Relaxed surfaces of Te6Sn2Ba3 (R-3c)

Miller indices refer to the conventional cell with roughly a = 13.4 Å, c = 16.9 Å. A slab's termination, or an adsorbate's site, needn't be the most stable one. Unless it was free, the lattice is the bulk crystal's, which may come from another functional.

A (0001) slab (12 Ba, 8 Sn and 24 Te atoms), relaxed in r2SCAN:
44
Lattice="13.4589 0 0 -6.7295 11.6558 0 0 0 27.2663" pbc="T T F"
Te 10.865 0.554 8.772
Te 1.776 1.97 8.772
Te 7.547 9.132 8.772
Sn 0 0 8.993
Ba -1.435 3.946 9.644
Ba 4.03 8.44 9.644
Ba -2.595 10.926 9.644
Te 1.542 5.74 9.727
Te -2.53 7.451 9.727
Te 0.988 10.121 9.727
Sn 6.729 3.885 10.299
Sn 0 7.771 10.741
Te 5.736 1.551 11.704
Te 9.247 4.192 11.704
Te 5.205 5.912 11.704
Ba 9.177 0.722 12.225
Ba 2.766 3.348 12.225
Ba 8.246 7.586 12.225
Te -1.03 2.358 12.71
Te 5.203 9.585 12.71
Te -4.172 11.369 12.71
Sn 0 7.771 13.613
Sn 0 0 13.653
Te 1.03 5.413 14.556
Te -2.557 8.057 14.556
Te 1.527 9.842 14.556
Ba 5.213 0.184 15.041
Ba 10.693 4.423 15.041
Ba 4.282 7.049 15.041
Te 8.254 1.858 15.562
Te 4.212 3.578 15.562
Te 7.723 6.219 15.562
Sn 0 0 16.525
Sn 6.729 3.885 16.967
Te 2.53 0.32 17.54
Te 11.917 2.031 17.54
Te 5.742 9.305 17.54
Ba 1.435 3.825 17.622
Ba -4.135 8.501 17.622
Ba 2.7 10.986 17.622
Sn 0 7.771 18.274
Te -1.776 5.801 18.494
Te 2.594 7.217 18.494
Te -0.818 10.294 18.494

A (0001) slab (12 Ba, 8 Sn and 24 Te atoms), relaxed in r2SCAN with the first 20 atoms held:
44
Lattice="13.4589 0 0 -6.7295 11.6558 0 0 0 29.1909" pbc="T T F"
Te 10.893 0.284 12.675
Te 1.529 2.08 12.675
Te 7.766 9.291 12.675
Ba -1.536 3.885 13.159
Ba 4.133 8.383 13.159
Ba -2.597 11.043 13.159
Te 1.529 5.69 13.644
Te -2.566 7.486 13.644
Te 1.037 10.135 13.644
Sn 6.729 3.885 14.606
Sn 0 7.771 14.585
Te 5.692 1.521 15.547
Te 9.296 4.169 15.547
Te 5.2 5.965 15.547
Ba 9.326 0.613 16.031
Ba 2.597 3.273 16.031
Ba 8.265 7.771 16.031
Te -1.037 2.364 16.516
Te 5.2 9.576 16.516
Te -4.163 11.372 16.516
Te -0.65 2.629 8.615
Te 4.777 9.779 8.615
Te -4.128 10.904 8.615
Sn 0 0 8.965
Ba 9.621 1.201 9.641
Ba 2.959 2.723 9.641
Ba 7.609 7.732 9.641
Te 6.077 1.387 10.597
Te 9.219 4.569 10.597
Te 4.892 5.7 10.597
Sn 6.729 3.885 11.685
Sn 0 0 11.756
Sn 0 0 17.435
Sn 0 7.771 17.506
Te 1.837 5.956 18.594
Te -2.49 7.087 18.594
Te 0.653 10.269 18.594
Ba -0.879 3.924 19.55
Ba 3.771 8.932 19.55
Ba -2.892 10.455 19.55
Sn 0 0 20.226
Te 10.857 0.752 20.576
Te 1.952 1.877 20.576
Te 7.379 9.027 20.576

A (11-20) slab (12 Ba, 8 Sn and 24 Te atoms), relaxed in r2SCAN:
44
Lattice="9.6631 0 0 0.5804 13.8572 0 0 0 27.7231" pbc="T T F"
Te 1.108 8.905 7.971
Te 4.594 11.88 7.971
Ba 1.69 0.634 8.45
Ba 3.432 6.294 8.45
Te 4.264 2.905 8.909
Te 0.858 4.023 8.909
Ba 7.683 10.393 9.16
Te 8.031 0.038 9.359
Te 6.754 6.89 9.359
Sn 6.594 2.25 10.231
Sn 8.191 4.679 10.231
Sn 1.909 9.302 10.547
Sn 3.794 11.484 10.547
Te 3.172 7.096 11.713
Te 2.53 13.69 11.713
Ba 2.561 3.464 12.131
Te 9.367 9.693 12.123
Te 5.998 11.093 12.123
Te 5.821 1.782 12.852
Te 8.964 5.146 12.852
Ba 6.398 7.652 12.944
Ba 8.967 13.134 12.944
Ba 1.567 7.652 14.78
Ba 4.136 13.134 14.78
Te 0.989 1.782 14.871
Te 4.133 5.146 14.871
Ba 7.392 3.464 15.592
Te 4.536 9.693 15.6
Te 1.166 11.093 15.6
Te 8.003 7.096 16.01
Te 7.362 13.69 16.01
Sn 6.74 9.302 17.176
Sn 8.625 11.484 17.176
Sn 1.763 2.25 17.492
Sn 3.359 4.679 17.492
Te 3.199 0.038 18.364
Te 1.923 6.89 18.364
Ba 2.851 10.393 18.563
Te 9.096 2.905 18.814
Te 5.689 4.023 18.814
Ba 6.521 0.634 19.273
Ba 8.263 6.294 19.273
Te 5.939 8.905 19.752
Te 9.426 11.88 19.752

A (01-12) slab (12 Ba, 8 Sn and 24 Te atoms), relaxed in r2SCAN:
44
Lattice="9.6631 0 0 0 13.4589 0 0 0 29.3791" pbc="T T F"
Te 6.246 7.978 7.869
Te 1.414 12.21 7.869
Ba 3.339 9.523 8.926
Ba 8.17 10.665 8.926
Te 3.754 2.53 9.37
Te 8.585 4.199 9.37
Sn 2.76 0.074 9.889
Sn 7.592 6.656 9.889
Te 0.291 8.101 10.424
Te 5.123 12.088 10.424
Ba 6.81 1.741 11.242
Ba 1.979 4.988 11.242
Te 3.695 8.191 12.005
Te 8.526 11.998 12.005
Sn 6.021 6.732 12.34
Sn 1.19 13.457 12.34
Te 0.336 2.519 13.039
Te 5.167 4.21 13.039
Ba 0.774 9.284 13.839
Ba 5.605 10.904 13.839
Te 7.309 7.815 14.517
Te 2.477 12.373 14.517
Te 6.025 1.085 14.862
Te 1.194 5.644 14.862
Ba 2.897 2.555 15.54
Ba 7.729 4.175 15.54
Te 3.335 9.249 16.341
Te 8.167 10.939 16.341
Sn 7.312 0.002 17.039
Sn 2.481 6.727 17.039
Te 9.639 1.461 17.374
Te 4.808 5.268 17.374
Ba 6.524 8.471 18.137
Ba 1.692 11.718 18.137
Te 3.379 1.371 18.955
Te 8.211 5.358 18.955
Sn 0.911 6.803 19.49
Sn 5.742 13.385 19.49
Te 9.58 9.26 20.009
Te 4.749 10.928 20.009
Ba 0.332 2.794 20.453
Ba 5.164 3.936 20.453
Te 7.088 1.248 21.51
Te 2.256 5.481 21.51

A (10-14) slab (18 Ba, 12 Sn and 36 Te atoms), relaxed in r2SCAN:
66
Lattice="13.4589 0 0 0 16.5686 0 0 0 27.9226" pbc="T T F"
Ba 8.433 4.272 8.506
Te 5.271 3.044 8.824
Sn 0.114 4.798 8.925
Te 8.758 10.999 9.117
Te 0.971 7.525 9.19
Te 12.693 15.922 9.331
Te 4.243 9.285 9.418
Te 9.305 1.175 9.56
Ba 2.629 0.31 9.758
Ba 11.121 8.334 9.851
Te 2.72 13.138 10.216
Sn 6.745 9.598 10.414
Ba 9.195 14.345 10.388
Te 5.691 15.5 10.439
Te 11.087 4.952 10.452
Ba 3.934 5.973 10.535
Te 7.872 7.047 10.462
Sn 6.74 1.445 10.561
Te 11.599 11.874 10.71
Sn 0.15 13.758 10.715
Te 1.609 3.372 10.985
Ba 1.664 9.951 11.764
Ba 11.985 1.847 11.928
Te 1.537 0.231 13.148
Te 12.004 8.66 13.138
Sn 6.703 10.574 13.134
Sn 6.773 2.451 13.26
Te 7.698 13.148 13.288
Te 5.765 4.995 13.5
Ba 9.42 5.886 13.527
Ba 4.17 14.133 13.45
Te 10.872 15.216 13.613
Te 2.569 6.942 13.728
Te 4.161 10.642 14.195
Te 9.316 2.368 14.31
Ba 10.768 11.698 14.396
Te 0.965 12.589 14.422
Ba 2.559 3.45 14.472
Te 12.491 4.436 14.635
Sn 13.416 15.133 14.662
Te 5.192 0.784 14.774
Sn 0.026 7.01 14.789
Te 8.184 8.924 14.785
Ba 8.203 15.737 15.995
Ba 5.065 7.633 16.159
Te 5.121 14.212 16.938
Sn 6.579 3.826 17.207
Te 8.59 5.71 17.213
Ba 2.795 11.611 17.387
Sn 13.448 16.139 17.361
Te 1.038 2.084 17.484
Ba 10.993 3.239 17.535
Sn 13.443 7.986 17.508
Te 12.316 10.537 17.46
Te 9.101 12.632 17.47
Te 4.009 4.446 17.707
Ba 9.068 9.25 18.072
Ba 4.101 0.706 18.165
Te 10.883 16.409 18.363
Te 2.487 8.299 18.504
Te 7.496 1.662 18.592
Te 5.758 10.059 18.733
Te 11.431 6.585 18.806
Sn 6.616 12.786 18.998
Te 1.458 14.54 19.098
Ba 11.755 13.312 19.416
